Relaxed structures from a DFT study of C on As's site at the Ga core of the Lomer edge dislocation in GaAs (F-43m)

They can include metastable forms and reference structures, such as a clean host or a free molecule. Learned potentials proposed many of the starting structures, and made any amorphous part.

The defect in the dipole's cell (As279CGa280, net moment 1 μB), relaxed in r2SCAN:
560
Lattice="19.9079 -20.1493 -2.0116 19.9108 20.1493 1.9971 0 0 16.0337" pbc="T T T"
Ga 19.953 -18.003 -0.008
As 22.046 -16.566 -0.009
As 18.075 -16.512 -0.007
Ga 20.439 -12.25 -0.008
Ga 24.435 -12.288 -0.01
Ga 16.542 -12.14 -0.006
Ga 12.629 -11.978 -0.004
As 26.512 -10.884 -0.01
As 18.53 -10.754 -0.006
As 22.455 -10.815 -0.009
As 10.614 -10.673 -0.004
As 14.634 -10.675 -0.006
Ga 8.623 -6.668 -0.014
Ga 12.569 -6.646 0.017
Ga 16.488 -6.561 -0.002
Ga 20.361 -6.474 -0.006
Ga 24.374 -6.467 -0.009
Ga 28.469 -6.376 -0.01
Ga 32.589 -6.375 -0.011
As 10.586 -5.333 0.025
As 14.492 -5.219 0.001
As 18.345 -5.034 -0.005
As 22.311 -5.026 -0.007
As 26.354 -4.974 -0.01
As 34.704 -4.973 -0.012
As 30.528 -4.853 -0.012
Ga 11.715 -1.222 0.017
Ga 5.56 -0.81 0.002
Ga 15.636 -0.814 -0.008
Ga 1.55 -0.741 -0.002
Ga 19.673 -0.739 -0.006
Ga 23.719 -0.697 -0.009
Ga 37.331 -0.697 -0.014
Ga 27.815 -0.62 -0.01
Ga 33.237 -0.62 -0.012
As 6.778 -5.15 0.051
Ga 9.285 -1.481 0.329
As 19.569 -19.407 1.995
Ga 18.291 -15.094 1.997
Ga 22.26 -15.143 1.996
As 20.33 -13.673 1.997
As 24.351 -13.742 1.996
As 16.475 -13.517 1.999
Ga 18.528 -9.361 1.999
Ga 22.454 -9.369 1.996
Ga 26.501 -9.393 1.994
Ga 10.607 -9.329 2
Ga 14.622 -9.331 1.999
As 8.607 -8.009 1.998
As 12.619 -8.017 1.998
As 16.574 -7.933 2
As 20.468 -7.9 1.997
As 24.462 -7.929 1.995
As 28.512 -7.874 1.994
Ga 10.395 -3.906 1.985
Ga 14.374 -3.88 2.02
Ga 7.197 -3.636 1.982
Ga 18.137 -3.621 1.998
Ga 22.118 -3.594 1.996
Ga 26.216 -3.518 1.994
Ga 34.849 -3.518 1.992
Ga 30.531 -3.361 1.993
C 8.887 -2.617 1.973
As 12.383 -2.575 1.957
As 5.243 -2.223 1.995
As 16.075 -2.208 1.998
As 20.028 -2.146 1.998
As 24.048 -2.117 1.996
As 37.021 -2.119 1.99
As 28.221 -2.023 1.994
As 32.84 -2.024 1.992
Ga 8.164 1.897 1.983
Ga 13.012 1.915 1.986
Ga 4.056 2.097 1.998
Ga 17.164 2.103 1.995
Ga 21.183 2.147 1.996
Ga 25.125 2.206 1.996
Ga 35.926 2.206 1.99
Ga 28.792 2.681 1.994
Ga 32.259 2.68 1.992
As 10.602 3.115 1.995
As 6.24 3.467 2.002
As 14.973 3.46 2.002
As 19.089 3.584 1.998
As 23.063 3.636 1.997
As 26.768 3.931 1.994
As 34.282 3.931 1.992
As 30.525 4.277 1.993
Ga 8.602 7.72 2
Ga 12.636 7.723 1.999
Ga 16.713 7.868 1.999
Ga 20.709 7.906 1.997
Ga 24.599 8.009 1.995
Ga 28.511 8.171 1.993
As 10.618 9.246 2
As 14.634 9.269 2
As 18.693 9.339 1.999
As 22.618 9.404 1.996
As 26.505 9.471 1.994
Ga 24.7 13.637 2.022
Ga 16.779 13.686 2
Ga 20.796 13.683 1.999
As 18.842 15.127 1.999
As 22.811 15.122 1.998
Ga 9.167 -1.582 3.653
As 6.779 -5.148 3.923
Ga 19.957 -18.005 4
As 22.055 -16.569 3.998
As 18.079 -16.513 4
Ga 20.44 -12.251 4.002
Ga 24.434 -12.288 4
Ga 16.542 -12.14 4.004
Ga 12.629 -11.979 4.003
As 26.512 -10.885 3.999
As 18.531 -10.754 4.004
As 22.455 -10.816 4
As 10.615 -10.674 4.003
As 14.635 -10.676 4.004
Ga 8.624 -6.667 4.009
Ga 12.571 -6.653 3.982
Ga 16.5 -6.571 4.008
Ga 20.364 -6.476 4.001
Ga 24.375 -6.468 3.999
Ga 28.469 -6.376 3.998
Ga 32.59 -6.375 3.997
As 10.591 -5.333 3.954
As 14.501 -5.235 4.015
As 18.348 -5.035 4.002
As 22.313 -5.026 4.001
As 26.354 -4.974 3.999
As 34.705 -4.973 3.996
As 30.529 -4.854 3.998
Ga 11.899 -1.367 3.991
Ga 5.574 -0.82 3.99
Ga 15.649 -0.822 4.002
Ga 1.561 -0.742 4.005
Ga 19.673 -0.741 4.002
Ga 23.719 -0.698 4
Ga 37.336 -0.697 3.994
Ga 27.816 -0.62 3.998
Ga 33.239 -0.62 3.996
As 7.83 0.455 3.955
As 13.413 0.525 4.001
As 3.696 0.696 4.005
As 17.528 0.698 4.001
As 21.572 0.744 4
As 25.616 0.816 4
As 35.438 0.816 3.994
As 29.282 1.342 3.998
As 31.771 1.342 3.996
Ga 10.617 4.638 3.999
Ga 6.409 4.905 4.005
Ga 14.826 4.91 4.002
Ga 18.884 5.011 4.001
Ga 22.85 5.053 4
Ga 26.68 5.305 3.998
Ga 34.373 5.305 3.996
Ga 30.526 5.577 3.997
As 8.583 6.215 4.004
As 12.651 6.218 4.004
As 16.793 6.411 4.002
As 20.815 6.48 4.001
As 24.665 6.629 3.998
As 28.516 6.836 3.998
As 32.536 6.836 3.996
Ga 10.62 10.751 4.005
Ga 14.649 10.76 4.004
Ga 18.698 10.787 4.002
Ga 22.627 10.801 3.999
Ga 26.523 10.819 3.998
As 16.687 12.224 4.003
As 24.581 12.23 3.997
As 12.635 12.277 4.004
As 20.682 12.255 4
Ga 23.074 16.531 3.998
Ga 19.055 16.56 4.001
As 21.16 17.997 3.999
As 8.814 -2.508 5.931
As 19.558 -19.403 6.005
Ga 18.293 -15.096 6.005
Ga 22.262 -15.146 6.003
As 24.36 -13.756 5.996
As 20.332 -13.675 6.005
As 16.477 -13.518 6.007
Ga 18.528 -9.362 6.009
Ga 22.455 -9.371 6.006
Ga 26.501 -9.395 6.003
Ga 10.613 -9.33 6.005
Ga 14.612 -9.321 6.002
As 8.606 -8.017 6.006
As 12.61 -7.997 5.994
As 16.575 -7.935 6.013
As 20.469 -7.902 6.006
As 24.463 -7.93 6.004
As 28.512 -7.875 6.002
Ga 10.59 -4.082 5.998
Ga 6.859 -3.881 5.978
Ga 14.391 -3.863 6.007
Ga 18.153 -3.625 6.007
Ga 22.124 -3.595 6.005
Ga 26.218 -3.518 6.003
Ga 34.839 -3.518 6
Ga 30.528 -3.359 6.002
As 12.403 -2.545 6.049
As 5.144 -2.215 5.999
As 16.101 -2.205 6.008
As 20.039 -2.145 6.006
As 24.052 -2.117 6.004
As 37.002 -2.116 5.998
As 28.221 -2.023 6.002
As 32.833 -2.023 6
Ga 8.227 1.852 5.984
Ga 13.027 1.914 6.014
Ga 4.068 2.094 6.009
Ga 17.17 2.101 6.008
Ga 21.186 2.147 6.005
Ga 25.127 2.206 6.004
Ga 35.928 2.206 5.998
Ga 28.793 2.681 6.002
Ga 32.26 2.681 6
As 10.621 3.111 6.008
As 6.276 3.429 5.988
As 14.98 3.462 6.005
As 19.092 3.584 6.005
As 23.065 3.636 6.004
As 26.769 3.931 6.002
As 34.284 3.931 6
As 30.527 4.277 6.001
Ga 8.603 7.719 6.009
Ga 12.636 7.722 6.009
Ga 16.713 7.867 6.006
Ga 20.709 7.906 6.004
Ga 24.599 8.008 6.002
Ga 28.511 8.17 6.002
As 10.619 9.245 6.009
As 14.634 9.268 6.008
As 18.693 9.339 6.006
As 22.618 9.403 6.001
As 26.505 9.47 6.001
Ga 24.701 13.635 5.973
Ga 16.78 13.686 6.006
Ga 20.797 13.682 6.002
As 18.843 15.127 6.004
As 22.813 15.122 5.999
Ga 19.952 -18.003 8.01
As 22.048 -16.568 8.008
As 18.074 -16.51 8.01
Ga 20.44 -12.251 8.01
Ga 24.442 -12.302 8.007
Ga 16.539 -12.136 8.009
Ga 12.63 -11.978 8.011
As 26.513 -10.888 8.007
As 18.531 -10.754 8.014
As 22.46 -10.823 8.008
As 10.616 -10.672 8.011
As 14.632 -10.669 8.008
Ga 8.624 -6.688 8.016
Ga 12.59 -6.674 8.011
Ga 16.49 -6.56 8.013
Ga 20.364 -6.476 8.01
Ga 24.375 -6.468 8.007
Ga 28.468 -6.376 8.006
Ga 32.586 -6.376 8.005
As 10.602 -5.37 8.023
As 6.737 -5.216 8.003
As 14.493 -5.218 8.017
As 18.349 -5.036 8.012
As 22.314 -5.027 8.009
As 26.354 -4.974 8.007
As 34.699 -4.974 8.004
As 30.527 -4.853 8.006
Ga 9.395 -1.231 7.984
Ga 11.825 -1.226 8.036
Ga 5.549 -0.833 8.01
Ga 15.674 -0.817 8.017
Ga 1.544 -0.742 8.015
Ga 19.687 -0.741 8.012
Ga 23.724 -0.697 8.009
Ga 37.328 -0.697 8.003
Ga 27.817 -0.62 8.007
Ga 33.236 -0.62 8.005
As 7.745 0.524 8.01
As 13.478 0.533 8.014
As 3.682 0.693 8.013
As 17.551 0.699 8.012
As 21.582 0.746 8.009
As 25.62 0.817 8.009
As 35.433 0.818 8.002
As 29.282 1.343 8.007
As 31.77 1.344 8.005
Ga 10.618 4.635 8.017
Ga 6.42 4.883 8.001
Ga 14.828 4.907 8.011
Ga 18.885 5.01 8.01
Ga 22.851 5.053 8.008
Ga 26.68 5.305 8.007
Ga 34.373 5.305 8.004
Ga 30.527 5.577 8.006
As 8.585 6.211 8.012
As 12.652 6.215 8.012
As 16.793 6.41 8.01
As 20.815 6.479 8.008
As 24.665 6.63 8.006
As 28.517 6.836 8.007
As 32.537 6.836 8.005
Ga 10.62 10.749 8.014
Ga 14.649 10.759 8.012
Ga 18.698 10.786 8.009
Ga 22.635 10.811 7.996
Ga 26.516 10.817 8.004
As 16.687 12.224 8.01
As 24.588 12.248 7.981
As 12.635 12.276 8.012
As 20.683 12.256 8.005
Ga 23 16.529 8.006
Ga 19.026 16.556 8.009
As 21.108 18.004 8.007
As 19.556 -19.404 10.013
Ga 18.29 -15.092 10.014
Ga 22.26 -15.145 10.013
As 24.358 -13.754 10.017
As 20.33 -13.674 10.014
As 16.473 -13.513 10.016
Ga 18.524 -9.356 10.016
Ga 22.454 -9.371 10.01
Ga 26.5 -9.394 10.01
Ga 10.615 -9.332 10.017
Ga 14.62 -9.329 10.017
As 8.603 -8.024 10.02
As 12.619 -8.01 10.021
As 16.57 -7.927 10.02
As 20.469 -7.901 10.014
As 24.462 -7.929 10.011
As 28.511 -7.875 10.01
Ga 10.604 -4.027 10.02
Ga 6.849 -3.862 10.011
Ga 14.38 -3.858 10.024
Ga 18.155 -3.622 10.016
Ga 22.126 -3.595 10.013
Ga 26.219 -3.518 10.011
Ga 34.834 -3.518 10.009
Ga 30.527 -3.359 10.01
As 8.789 -2.502 10.016
As 12.43 -2.511 10.03
As 5.121 -2.217 10.018
As 16.105 -2.21 10.019
As 20.044 -2.146 10.015
As 24.055 -2.117 10.013
As 36.996 -2.117 10.007
As 28.221 -2.023 10.011
As 32.83 -2.023 10.009
Ga 8.19 1.9 10.022
Ga 13.046 1.91 10.023
Ga 4.057 2.091 10.02
Ga 17.179 2.102 10.018
Ga 21.19 2.147 10.014
Ga 25.128 2.207 10.013
Ga 35.925 2.206 10.007
Ga 28.793 2.682 10.011
Ga 32.26 2.682 10.01
As 10.618 3.105 10.019
As 6.247 3.456 10.018
As 14.99 3.467 10.018
As 19.098 3.588 10.016
As 23.067 3.638 10.014
As 26.77 3.933 10.012
As 34.283 3.932 10.009
As 30.526 4.278 10.011
Ga 8.602 7.715 10.019
Ga 12.636 7.719 10.018
Ga 16.713 7.866 10.015
Ga 20.711 7.909 10.009
Ga 24.597 8.008 10.01
Ga 28.511 8.173 10.009
As 10.618 9.243 10.017
As 14.633 9.267 10.016
As 18.692 9.339 10.013
As 22.619 9.408 10.002
As 26.503 9.472 10.009
Ga 24.654 13.591 10.003
Ga 16.772 13.683 10.015
Ga 20.782 13.676 10.012
As 18.831 15.125 10.013
As 22.793 15.114 10.009
Ga 19.953 -18.004 12.018
As 22.049 -16.568 12.016
As 18.076 -16.512 12.018
Ga 24.433 -12.288 12.015
Ga 20.437 -12.249 12.017
Ga 16.538 -12.135 12.022
Ga 12.629 -11.977 12.021
As 26.511 -10.884 12.015
As 18.528 -10.751 12.02
As 22.453 -10.815 12.016
As 10.616 -10.671 12.024
As 14.631 -10.669 12.026
Ga 8.627 -6.678 12.02
Ga 12.585 -6.665 12.026
Ga 16.485 -6.555 12.025
Ga 20.362 -6.475 12.018
Ga 24.374 -6.468 12.016
Ga 28.468 -6.376 12.014
Ga 32.585 -6.376 12.013
As 10.602 -5.354 12.025
As 6.729 -5.222 12.015
As 14.49 -5.213 12.033
As 18.348 -5.035 12.021
As 22.313 -5.027 12.018
As 26.354 -4.974 12.015
As 34.697 -4.974 12.013
As 30.526 -4.853 12.014
Ga 11.822 -1.242 12.042
Ga 5.549 -0.835 12.03
Ga 15.668 -0.816 12.023
Ga 1.543 -0.743 12.024
Ga 19.685 -0.74 12.02
Ga 23.724 -0.697 12.017
Ga 37.326 -0.698 12.012
Ga 27.817 -0.62 12.015
Ga 33.235 -0.62 12.013
As 7.745 0.519 12.026
As 13.469 0.528 12.027
As 3.68 0.691 12.025
As 17.548 0.697 12.021
As 21.581 0.746 12.018
As 25.62 0.817 12.017
As 35.432 0.818 12.011
As 29.282 1.343 12.015
As 31.77 1.343 12.014
Ga 10.617 4.63 12.026
Ga 6.417 4.885 12.036
Ga 14.83 4.909 12.024
Ga 18.888 5.015 12.02
Ga 22.85 5.055 12.018
Ga 26.68 5.308 12.015
Ga 34.372 5.306 12.014
Ga 30.526 5.58 12.014
As 8.584 6.209 12.024
As 12.652 6.213 12.023
As 16.795 6.413 12.021
As 20.818 6.486 12.019
As 24.664 6.632 12.015
As 28.516 6.84 12.015
As 32.536 6.838 12.014
Ga 10.619 10.749 12.021
Ga 14.646 10.758 12.02
Ga 18.693 10.784 12.019
Ga 22.618 10.793 12.014
Ga 26.512 10.812 12.016
As 16.682 12.223 12.019
As 24.568 12.223 12.011
As 12.633 12.276 12.021
As 20.675 12.252 12.017
Ga 22.984 16.522 12.016
Ga 19.017 16.555 12.018
As 21.098 18.002 12.017
Ga 9.388 -1.248 12.07
As 19.56 -19.406 14.023
Ga 18.291 -15.095 14.022
Ga 22.259 -15.143 14.02
As 20.329 -13.673 14.021
As 24.35 -13.743 14.019
As 16.475 -13.518 14.024
Ga 18.524 -9.358 14.025
Ga 22.452 -9.368 14.021
Ga 26.5 -9.393 14.019
Ga 10.614 -9.327 14.028
Ga 14.61 -9.318 14.031
As 8.604 -8.018 14.024
As 12.61 -7.993 14.04
As 16.57 -7.929 14.027
As 20.466 -7.899 14.023
As 24.461 -7.928 14.02
As 28.512 -7.874 14.019
Ga 10.585 -4.031 14.038
Ga 6.863 -3.877 14.028
Ga 14.359 -3.845 14.038
Ga 18.147 -3.62 14.024
Ga 22.122 -3.594 14.022
Ga 26.217 -3.518 14.019
Ga 34.836 -3.518 14.017
Ga 30.527 -3.359 14.018
As 5.134 -2.221 14.034
As 16.094 -2.208 14.027
As 20.037 -2.146 14.024
As 24.052 -2.117 14.021
As 36.997 -2.117 14.016
As 28.22 -2.023 14.02
As 32.831 -2.023 14.018
Ga 13.035 1.911 14.032
Ga 4.06 2.094 14.03
Ga 17.173 2.102 14.025
Ga 21.187 2.147 14.022
Ga 25.127 2.207 14.021
Ga 35.926 2.206 14.016
Ga 28.792 2.682 14.019
Ga 32.259 2.681 14.018
As 10.617 3.1 14.03
As 6.267 3.431 14.045
As 14.985 3.463 14.028
As 19.094 3.586 14.024
As 23.065 3.637 14.022
As 26.769 3.932 14.019
As 34.283 3.932 14.018
As 30.526 4.278 14.018
Ga 8.602 7.719 14.026
Ga 12.636 7.722 14.025
Ga 16.713 7.867 14.026
Ga 20.711 7.91 14.026
Ga 24.596 8.008 14.021
Ga 28.511 8.174 14.021
As 10.618 9.245 14.025
As 14.634 9.269 14.025
As 18.692 9.34 14.025
As 22.62 9.411 14.028
As 26.501 9.47 14.021
Ga 24.649 13.588 14.02
Ga 16.77 13.683 14.024
Ga 20.78 13.676 14.022
As 18.829 15.124 14.022
As 22.791 15.114 14.022
As 8.778 -2.494 14.118
As 12.405 -2.503 14.057
Ga 8.206 1.844 14.059
As 13.422 0.512 16.031
As 3.678 0.695 16.03
As 17.528 0.693 16.029
As 21.573 0.744 16.026
As 25.616 0.817 16.025
As 35.434 0.816 16.02
As 29.281 1.343 16.023
As 31.77 1.342 16.022
Ga 10.617 4.637 16.027
Ga 6.407 4.903 16.029
Ga 14.827 4.909 16.031
Ga 18.884 5.011 16.028
Ga 22.85 5.054 16.026
Ga 26.679 5.305 16.024
Ga 34.372 5.305 16.022
Ga 30.526 5.577 16.022
As 8.582 6.215 16.029
As 12.651 6.217 16.029
As 16.793 6.411 16.03
As 20.815 6.48 16.027
As 24.664 6.63 16.025
As 28.516 6.836 16.023
As 32.536 6.837 16.022
Ga 10.62 10.751 16.03
Ga 14.649 10.76 16.029
Ga 18.698 10.787 16.029
Ga 22.635 10.812 16.035
Ga 26.515 10.818 16.024
As 16.687 12.224 16.029
As 24.588 12.249 16.046
As 12.635 12.277 16.03
As 20.682 12.257 16.029
Ga 22.995 16.531 16.024
Ga 19.021 16.557 16.027
As 21.1 18.002 16.026
As 7.785 0.444 16.07
